Relaxed structures from a DFT study of SiH4 adsorbed on Cu(111)

They can include metastable forms and reference structures, such as a clean host or a free molecule. Learned potentials proposed many of the starting structures, and made any amorphous part.

A slab (Cu64H4Si), relaxed in rev-vdW-DF2 with the first 32 atoms held:
69
Lattice="10.2041 0 0 -5.102 8.837 0 0 0 25" pbc="T T F"
Cu 1.276 0.736 6
Cu 3.826 0.736 6
Cu 6.378 0.736 6
Cu 8.929 0.736 6
Cu 0 2.946 6
Cu 2.551 2.946 6
Cu 5.102 2.946 6
Cu 7.653 2.946 6
Cu -1.276 5.155 6
Cu 1.275 5.155 6
Cu 3.826 5.155 6
Cu 6.378 5.155 6
Cu -2.551 7.364 6
Cu 0 7.364 6
Cu 2.551 7.364 6
Cu 5.102 7.364 6
Cu 0 0 8.083
Cu 2.551 0 8.083
Cu 5.102 0 8.083
Cu 7.653 0 8.083
Cu -1.276 2.209 8.083
Cu 1.275 2.209 8.083
Cu 3.826 2.209 8.083
Cu 6.378 2.209 8.083
Cu -2.551 4.418 8.083
Cu 0 4.418 8.083
Cu 2.551 4.418 8.083
Cu 5.102 4.418 8.083
Cu -3.827 6.628 8.083
Cu -1.276 6.628 8.083
Cu 1.276 6.628 8.083
Cu 3.826 6.628 8.083
Cu 2.518 1.496 10.131
Cu 5.062 1.496 10.131
Cu -1.311 3.701 10.149
Cu 1.242 3.702 10.138
Cu 3.789 3.7 10.131
Cu 6.339 3.699 10.134
Cu -2.586 5.911 10.148
Cu -0.034 5.913 10.149
Cu -1.31 8.125 10.135
Cu -0.044 1.49 10.156
Cu 7.628 1.486 10.159
Cu 2.515 5.921 10.156
Cu 5.065 5.923 10.156
Cu -3.873 8.117 10.156
Cu 1.252 8.115 10.159
Cu 3.789 8.123 10.212
Cu 1.263 0.785 12.173
Cu 3.777 0.767 12.202
Cu 6.291 0.786 12.172
Cu -0.042 2.994 12.196
Cu 2.504 2.973 12.201
Cu 5.051 2.973 12.201
Cu 7.597 2.996 12.2
Cu 3.778 5.142 12.173
Cu -1.323 5.183 12.213
Cu 1.214 5.168 12.196
Cu 6.343 5.164 12.197
Cu -2.576 7.39 12.197
Cu -0.071 7.388 12.2
Cu 8.879 0.818 12.265
Cu 2.457 7.368 12.268
Cu 5.099 7.367 12.264
H 8.896 0.869 13.979
H 2.429 7.336 13.99
H 5.128 7.353 14
Si 3.776 8.138 14.216
H 3.766 8.154 15.716

A slab (Cu64H4Si), relaxed in rev-vdW-DF2 with the first 32 atoms held:
69
Lattice="10.2041 0 0 -5.102 8.837 0 0 0 25" pbc="T T F"
Cu 1.276 0.736 6
Cu 3.826 0.736 6
Cu 6.378 0.736 6
Cu 8.929 0.736 6
Cu 0 2.946 6
Cu 2.551 2.946 6
Cu 5.102 2.946 6
Cu 7.653 2.946 6
Cu -1.276 5.155 6
Cu 1.275 5.155 6
Cu 3.826 5.155 6
Cu 6.378 5.155 6
Cu -2.551 7.364 6
Cu 0 7.364 6
Cu 2.551 7.364 6
Cu 5.102 7.364 6
Cu 0 0 8.083
Cu 2.551 0 8.083
Cu 5.102 0 8.083
Cu 7.653 0 8.083
Cu -1.276 2.209 8.083
Cu 1.275 2.209 8.083
Cu 3.826 2.209 8.083
Cu 6.378 2.209 8.083
Cu -2.551 4.418 8.083
Cu 0 4.418 8.083
Cu 2.551 4.418 8.083
Cu 5.102 4.418 8.083
Cu -3.827 6.628 8.083
Cu -1.276 6.628 8.083
Cu 1.276 6.628 8.083
Cu 3.826 6.628 8.083
Cu -0.036 1.491 10.135
Cu 2.513 1.492 10.14
Cu 5.066 1.493 10.149
Cu 7.619 1.492 10.142
Cu 3.791 3.705 10.148
Cu 6.345 3.705 10.147
Cu 5.068 5.915 10.138
Cu -3.865 8.121 10.137
Cu -1.313 8.119 10.139
Cu 1.244 8.121 10.14
Cu 3.793 8.122 10.137
Cu -1.312 3.717 10.162
Cu 1.24 3.717 10.161
Cu -2.573 5.906 10.165
Cu -0.037 5.901 10.19
Cu 2.502 5.908 10.162
Cu 1.227 0.764 12.204
Cu 3.778 0.769 12.209
Cu 6.331 0.768 12.211
Cu 8.881 0.764 12.205
Cu -0.047 2.936 12.18
Cu 2.521 2.95 12.192
Cu 5.055 2.969 12.211
Cu 7.587 2.951 12.192
Cu 3.793 5.184 12.2
Cu 6.315 5.178 12.202
Cu -2.612 7.42 12.19
Cu -0.05 7.437 12.179
Cu 2.517 7.418 12.188
Cu 5.054 7.396 12.201
Cu -1.346 5.18 12.295
Cu 1.247 5.184 12.29
H -1.639 5.191 13.906
H 1.553 5.211 13.899
Si -0.043 5.21 14.343
H -0.034 4.003 15.221
H -0.048 6.444 15.182

A slab (Cu64H4Si), relaxed in rev-vdW-DF2 with the first 32 atoms held:
69
Lattice="10.2041 0 0 -5.102 8.837 0 0 0 25" pbc="T T F"
Cu 1.276 0.736 6
Cu 3.826 0.736 6
Cu 6.378 0.736 6
Cu 8.929 0.736 6
Cu 0 2.946 6
Cu 2.551 2.946 6
Cu 5.102 2.946 6
Cu 7.653 2.946 6
Cu -1.276 5.155 6
Cu 1.275 5.155 6
Cu 3.826 5.155 6
Cu 6.378 5.155 6
Cu -2.551 7.364 6
Cu 0 7.364 6
Cu 2.551 7.364 6
Cu 5.102 7.364 6
Cu 0 0 8.083
Cu 2.551 0 8.083
Cu 5.102 0 8.083
Cu 7.653 0 8.083
Cu -1.276 2.209 8.083
Cu 1.275 2.209 8.083
Cu 3.826 2.209 8.083
Cu 6.378 2.209 8.083
Cu -2.551 4.418 8.083
Cu 0 4.418 8.083
Cu 2.551 4.418 8.083
Cu 5.102 4.418 8.083
Cu -3.827 6.628 8.083
Cu -1.276 6.628 8.083
Cu 1.276 6.628 8.083
Cu 3.826 6.628 8.083
Cu -0.036 1.496 10.14
Cu 2.516 1.497 10.14
Cu -1.31 3.705 10.136
Cu 1.238 3.706 10.137
Cu -2.585 5.911 10.142
Cu -0.036 5.91 10.138
Cu 2.513 5.909 10.139
Cu 5.065 5.908 10.148
Cu -3.862 8.122 10.149
Cu -1.309 8.118 10.14
Cu 3.789 8.12 10.149
Cu 5.075 1.5 10.19
Cu 7.605 1.486 10.161
Cu 3.803 3.694 10.165
Cu 6.329 3.697 10.162
Cu 1.236 8.135 10.162
Cu 3.737 0.743 12.18
Cu 1.222 0.763 12.209
Cu 8.908 0.761 12.192
Cu -0.049 2.975 12.205
Cu 2.471 2.971 12.19
Cu 7.638 2.992 12.179
Cu -1.324 5.183 12.206
Cu 1.223 5.181 12.201
Cu 3.774 5.198 12.203
Cu 6.339 5.211 12.192
Cu -2.603 7.39 12.211
Cu -0.065 7.367 12.188
Cu 2.507 7.38 12.201
Cu 5.058 7.394 12.211
Cu 6.337 0.749 12.291
Cu 5.045 2.994 12.296
H 6.467 0.469 13.9
H 4.893 3.245 13.906
Si 5.67 1.851 14.344
H 4.594 1.237 15.179
H 6.718 2.445 15.226

A slab (Cu64H4Si), relaxed in rev-vdW-DF2 with the first 32 atoms held:
69
Lattice="10.2041 0 0 -5.102 8.837 0 0 0 25" pbc="T T F"
Cu 1.276 0.736 6
Cu 3.826 0.736 6
Cu 6.378 0.736 6
Cu 8.929 0.736 6
Cu 0 2.946 6
Cu 2.551 2.946 6
Cu 5.102 2.946 6
Cu 7.653 2.946 6
Cu -1.276 5.155 6
Cu 1.275 5.155 6
Cu 3.826 5.155 6
Cu 6.378 5.155 6
Cu -2.551 7.364 6
Cu 0 7.364 6
Cu 2.551 7.364 6
Cu 5.102 7.364 6
Cu 0 0 8.083
Cu 2.551 0 8.083
Cu 5.102 0 8.083
Cu 7.653 0 8.083
Cu -1.276 2.209 8.083
Cu 1.275 2.209 8.083
Cu 3.826 2.209 8.083
Cu 6.378 2.209 8.083
Cu -2.551 4.418 8.083
Cu 0 4.418 8.083
Cu 2.551 4.418 8.083
Cu 5.102 4.418 8.083
Cu -3.827 6.628 8.083
Cu -1.276 6.628 8.083
Cu 1.276 6.628 8.083
Cu 3.826 6.628 8.083
Cu -0.032 1.493 10.144
Cu 2.516 1.492 10.145
Cu 5.065 1.493 10.142
Cu 7.62 1.493 10.146
Cu -1.31 3.702 10.15
Cu 1.241 3.699 10.144
Cu 3.792 3.699 10.142
Cu 6.343 3.702 10.148
Cu -2.585 5.912 10.148
Cu -0.035 5.911 10.146
Cu 5.069 5.911 10.145
Cu -3.86 8.122 10.143
Cu -1.311 8.122 10.143
Cu 2.516 5.921 10.164
Cu 1.249 8.116 10.165
Cu 3.784 8.117 10.164
Cu 1.235 0.761 12.208
Cu 3.783 0.762 12.204
Cu 6.33 0.778 12.192
Cu 8.891 0.773 12.197
Cu -0.042 2.969 12.211
Cu 2.51 2.967 12.205
Cu 5.059 2.969 12.21
Cu 7.611 2.973 12.211
Cu -1.321 5.178 12.21
Cu 1.225 5.167 12.195
Cu 3.796 5.165 12.19
Cu 6.339 5.178 12.21
Cu -2.594 7.389 12.209
Cu -0.058 7.386 12.196
Cu 5.075 7.386 12.197
Cu 2.513 7.39 12.279
H 2.707 7.498 14.131
H 1.68 5.482 15.108
H 0.443 7.604 15.099
Si 1.781 6.963 15.227
H 2.424 7.344 16.521

A slab (Cu64H4Si), relaxed in rev-vdW-DF2 with the first 32 atoms held:
69
Lattice="10.2041 0 0 -5.102 8.837 0 0 0 25" pbc="T T F"
Cu 1.276 0.736 6
Cu 3.826 0.736 6
Cu 6.378 0.736 6
Cu 8.929 0.736 6
Cu 0 2.946 6
Cu 2.551 2.946 6
Cu 5.102 2.946 6
Cu 7.653 2.946 6
Cu -1.276 5.155 6
Cu 1.275 5.155 6
Cu 3.826 5.155 6
Cu 6.378 5.155 6
Cu -2.551 7.364 6
Cu 0 7.364 6
Cu 2.551 7.364 6
Cu 5.102 7.364 6
Cu 0 0 8.083
Cu 2.551 0 8.083
Cu 5.102 0 8.083
Cu 7.653 0 8.083
Cu -1.276 2.209 8.083
Cu 1.275 2.209 8.083
Cu 3.826 2.209 8.083
Cu 6.378 2.209 8.083
Cu -2.551 4.418 8.083
Cu 0 4.418 8.083
Cu 2.551 4.418 8.083
Cu 5.102 4.418 8.083
Cu -3.827 6.628 8.083
Cu -1.276 6.628 8.083
Cu 1.276 6.628 8.083
Cu 3.826 6.628 8.083
Cu -0.033 1.492 10.135
Cu 2.511 1.491 10.133
Cu 5.064 1.491 10.139
Cu 7.622 1.492 10.143
Cu -1.308 3.7 10.143
Cu 3.789 3.699 10.138
Cu 6.341 3.703 10.149
Cu -2.586 5.915 10.139
Cu 5.069 5.916 10.138
Cu -3.862 8.126 10.133
Cu 1.238 3.713 10.157
Cu -0.026 5.918 10.182
Cu 2.504 5.918 10.178
Cu -1.302 8.116 10.16
Cu 1.239 8.11 10.182
Cu 3.781 8.118 10.156
Cu 1.226 0.765 12.2
Cu 3.768 0.785 12.196
Cu 6.328 0.813 12.178
Cu 8.888 0.782 12.193
Cu -0.06 2.958 12.193
Cu 2.512 2.956 12.194
Cu 5.056 2.974 12.212
Cu 7.602 2.975 12.21
Cu -1.367 5.159 12.178
Cu 3.821 5.158 12.172
Cu 6.329 5.18 12.212
Cu -2.623 7.39 12.196
Cu 5.074 7.393 12.194
Cu 1.226 5.135 12.264
Cu -0.094 7.418 12.267
Cu 2.544 7.417 12.262
H 1.22 5.082 13.985
H -0.116 7.432 14.002
H 2.587 7.453 13.98
Si 1.239 6.651 14.215
H 1.257 6.645 15.715
